Relaxed surfaces of WIr3 (P63/mmc)

Miller indices refer to the conventional cell with roughly a = 5.5 Å, c = 4.4 Å. A slab's termination, or an adsorbate's site, needn't be the most stable one. Unless it was free, the lattice is the bulk crystal's, which may come from another functional.

A (0001) slab (12 Ir and 4 W atoms), relaxed in RPBE:
16
Lattice="5.5657 0 0 -2.7828 4.82 0 0 0 21.4021" pbc="T T F"
Ir 1.443 0.833 7.41
Ir 4.122 0.833 7.41
Ir 2.783 3.153 7.41
W 0 3.213 7.47
Ir 0 1.587 9.585
W 2.783 1.607 9.554
Ir -1.409 4.027 9.585
Ir 1.409 4.027 9.585
Ir 1.374 0.793 11.817
Ir 4.192 0.793 11.817
W 0 3.213 11.848
Ir 2.783 3.233 11.817
W 2.783 1.607 13.933
Ir 0 1.667 13.992
Ir -1.34 3.987 13.992
Ir 1.34 3.987 13.992

A (0001) slab with O added as an adsorbate (36 Ir, 1 O and 12 W atoms), relaxed in RPBE with the first 24 atoms held:
49
Lattice="0 9.64 0 -8.3485 4.82 0 0 0 21.4021" pbc="T T F"
Ir -1.443 0.833 6.16
W -5.566 3.213 6.22
Ir -2.783 3.153 6.16
W 0 3.213 6.22
Ir -6.905 5.653 6.16
Ir -4.226 5.653 6.16
Ir -1.34 5.653 6.16
Ir -5.566 7.973 6.16
W -2.783 8.033 6.22
Ir 0 7.973 6.16
Ir -7.009 10.473 6.16
Ir -4.122 10.473 6.16
W -2.783 1.607 8.304
Ir 0 1.587 8.335
Ir -6.975 4.027 8.335
Ir -4.157 4.027 8.335
Ir -1.409 4.027 8.335
W -5.566 6.427 8.304
Ir -2.783 6.407 8.335
W 0 6.427 8.304
Ir -6.94 8.847 8.335
Ir -4.192 8.847 8.335
Ir -1.374 8.847 8.335
Ir -5.566 11.227 8.335
Ir -6.958 5.623 10.528
Ir -4.173 5.623 10.528
Ir -5.566 8.035 10.528
Ir -1.367 0.792 10.569
W -5.566 3.236 10.598
Ir -2.786 3.24 10.569
Ir -1.416 5.612 10.569
W -8.329 8.022 10.598
W -2.803 8.022 10.598
Ir -6.935 10.428 10.569
Ir -4.196 10.428 10.569
Ir -8.346 12.88 10.569
W -2.783 1.607 12.677
Ir -0.017 1.673 12.731
Ir -4.223 3.968 12.731
Ir -1.347 3.991 12.726
W 0 6.427 12.677
Ir -2.765 6.493 12.731
Ir -7.023 8.819 12.731
Ir -4.108 8.819 12.731
Ir -1.435 8.811 12.726
Ir -5.566 11.298 12.726
Ir -6.908 13.608 12.731
W -5.566 6.427 13.225
O -5.566 6.427 14.931

A (0001) slab with O added as an adsorbate (36 Ir, 1 O and 12 W atoms), relaxed in RPBE with the first 24 atoms held:
49
Lattice="0 9.64 0 -8.3485 4.82 0 0 0 21.4021" pbc="T T F"
Ir -1.443 0.833 6.16
W -5.566 3.213 6.22
Ir -2.783 3.153 6.16
W 0 3.213 6.22
Ir -6.905 5.653 6.16
Ir -4.226 5.653 6.16
Ir -1.34 5.653 6.16
Ir -5.566 7.973 6.16
W -2.783 8.033 6.22
Ir 0 7.973 6.16
Ir -7.009 10.473 6.16
Ir -4.122 10.473 6.16
W -2.783 1.607 8.304
Ir 0 1.587 8.335
Ir -6.975 4.027 8.335
Ir -4.157 4.027 8.335
Ir -1.409 4.027 8.335
W -5.566 6.427 8.304
Ir -2.783 6.407 8.335
W 0 6.427 8.304
Ir -6.94 8.847 8.335
Ir -4.192 8.847 8.335
Ir -1.374 8.847 8.335
Ir -5.566 11.227 8.335
Ir -4.2 10.429 10.522
Ir -1.394 0.805 10.573
W -5.555 3.212 10.592
Ir -2.783 3.21 10.573
Ir -6.989 5.623 10.588
Ir -4.155 5.613 10.565
Ir -1.408 5.596 10.588
W -8.331 8.043 10.607
W -2.779 8.044 10.592
Ir -5.555 8.056 10.565
Ir 0 8.055 10.565
Ir -6.932 10.441 10.565
Ir -4.254 4.029 12.729
W -5.577 6.431 12.683
W -0.002 6.415 12.683
Ir -2.802 6.494 12.731
Ir -6.947 8.843 12.742
Ir -4.098 8.836 12.733
Ir -1.421 8.762 12.729
Ir -5.528 11.313 12.733
Ir -6.909 13.606 12.731
W -2.772 1.613 12.811
Ir -1.313 4.052 12.76
Ir -8.279 6.477 12.76
O -1.605 2.287 14.152

A (0001) slab (36 Ir and 12 W atoms), relaxed in RPBE with the first 24 atoms held:
48
Lattice="0 9.64 0 -8.3485 4.82 0 0 0 21.4021" pbc="T T F"
Ir -1.443 0.833 6.16
W -5.566 3.213 6.22
Ir -2.783 3.153 6.16
W 0 3.213 6.22
Ir -6.905 5.653 6.16
Ir -4.226 5.653 6.16
Ir -1.34 5.653 6.16
Ir -5.566 7.973 6.16
W -2.783 8.033 6.22
Ir 0 7.973 6.16
Ir -7.009 10.473 6.16
Ir -4.122 10.473 6.16
W -2.783 1.607 8.304
Ir 0 1.587 8.335
Ir -6.975 4.027 8.335
Ir -4.157 4.027 8.335
Ir -1.409 4.027 8.335
W -5.566 6.427 8.304
Ir -2.783 6.407 8.335
W 0 6.427 8.304
Ir -6.94 8.847 8.335
Ir -4.192 8.847 8.335
Ir -1.374 8.847 8.335
Ir -5.566 11.227 8.335
Ir -1.375 0.794 10.57
W -5.566 3.214 10.604
Ir -2.783 3.232 10.57
W 0 3.213 10.604
Ir -6.976 5.613 10.571
Ir -4.155 5.613 10.571
Ir -1.407 5.614 10.57
W -2.783 8.033 10.604
Ir -5.566 8.055 10.571
Ir 0 8.052 10.57
Ir -6.941 10.434 10.57
Ir -4.19 10.434 10.57
W -2.783 1.607 12.688
Ir -0.001 1.666 12.742
Ir -4.225 3.986 12.742
Ir -1.339 3.986 12.743
W -5.566 6.427 12.684
W 0 6.427 12.688
Ir -2.782 6.486 12.742
Ir -7.009 8.808 12.742
Ir -4.122 8.808 12.742
Ir -1.444 8.806 12.743
Ir -5.566 11.308 12.743
Ir -6.906 13.626 12.742

A (0001) slab with CO added as an adsorbate (1 C, 36 Ir, 1 O and 12 W atoms), relaxed in RPBE with the first 24 atoms held:
50
Lattice="0 9.64 0 -8.3485 4.82 0 0 0 21.4021" pbc="T T F"
Ir -1.443 0.833 6.16
W -5.566 3.213 6.22
Ir -2.783 3.153 6.16
W 0 3.213 6.22
Ir -6.905 5.653 6.16
Ir -4.226 5.653 6.16
Ir -1.34 5.653 6.16
Ir -5.566 7.973 6.16
W -2.783 8.033 6.22
Ir 0 7.973 6.16
Ir -7.009 10.473 6.16
Ir -4.122 10.473 6.16
W -2.783 1.607 8.304
Ir 0 1.587 8.335
Ir -6.975 4.027 8.335
Ir -4.157 4.027 8.335
Ir -1.409 4.027 8.335
W -5.566 6.427 8.304
Ir -2.783 6.407 8.335
W 0 6.427 8.304
Ir -6.94 8.847 8.335
Ir -4.192 8.847 8.335
Ir -1.374 8.847 8.335
Ir -5.566 11.227 8.335
Ir -1.361 0.786 10.57
W -5.565 3.213 10.592
Ir -2.782 3.24 10.567
W -0.001 3.207 10.599
Ir -6.952 5.597 10.591
Ir -4.159 5.617 10.561
Ir -1.395 5.627 10.573
Ir -5.57 8.034 10.573
W -2.777 8.038 10.599
Ir -6.944 10.433 10.561
Ir -4.197 10.429 10.567
Ir -8.323 12.862 10.592
W -2.782 1.606 12.68
Ir -0.026 1.685 12.741
Ir -4.198 3.97 12.723
Ir -1.347 4 12.734
W -0.012 6.397 12.687
W -5.546 6.452 12.686
Ir -2.791 6.489 12.739
Ir -7.015 8.812 12.739
Ir -4.138 8.807 12.734
Ir -1.472 8.82 12.741
Ir -5.537 11.291 12.723
Ir -6.983 4.032 12.957
C -6.877 13.599 14.818
O -6.809 13.553 15.977

A (0001) slab with CO added as an adsorbate (1 C, 36 Ir, 1 O and 12 W atoms), relaxed in RPBE with the first 24 atoms held:
50
Lattice="0 9.64 0 -8.3485 4.82 0 0 0 21.4021" pbc="T T F"
Ir -1.443 0.833 6.16
W -5.566 3.213 6.22
Ir -2.783 3.153 6.16
W 0 3.213 6.22
Ir -6.905 5.653 6.16
Ir -4.226 5.653 6.16
Ir -1.34 5.653 6.16
Ir -5.566 7.973 6.16
W -2.783 8.033 6.22
Ir 0 7.973 6.16
Ir -7.009 10.473 6.16
Ir -4.122 10.473 6.16
W -2.783 1.607 8.304
Ir 0 1.587 8.335
Ir -6.975 4.027 8.335
Ir -4.157 4.027 8.335
Ir -1.409 4.027 8.335
W -5.566 6.427 8.304
Ir -2.783 6.407 8.335
W 0 6.427 8.304
Ir -6.94 8.847 8.335
Ir -4.192 8.847 8.335
Ir -1.374 8.847 8.335
Ir -5.566 11.227 8.335
Ir -1.368 0.795 10.572
W -5.566 3.213 10.619
Ir -2.788 3.216 10.56
W -0.005 3.213 10.601
Ir -6.966 5.613 10.571
Ir -4.165 5.613 10.571
Ir -1.415 5.615 10.572
Ir -5.566 8.038 10.576
W -2.778 8.033 10.601
Ir -6.941 10.435 10.567
Ir -4.191 10.435 10.567
Ir -8.343 12.856 10.559
W -2.768 1.601 12.686
Ir -0.016 1.677 12.744
Ir -1.339 4.007 12.739
W -0.015 6.421 12.686
W -5.566 6.483 12.691
Ir -2.767 6.497 12.744
Ir -7.016 8.815 12.738
Ir -4.116 8.815 12.738
Ir -1.444 8.827 12.738
Ir -5.566 11.256 12.733
Ir -4.208 3.995 12.813
Ir -6.923 13.635 12.812
C -5.565 4.07 14.365
O -5.566 4.116 15.554
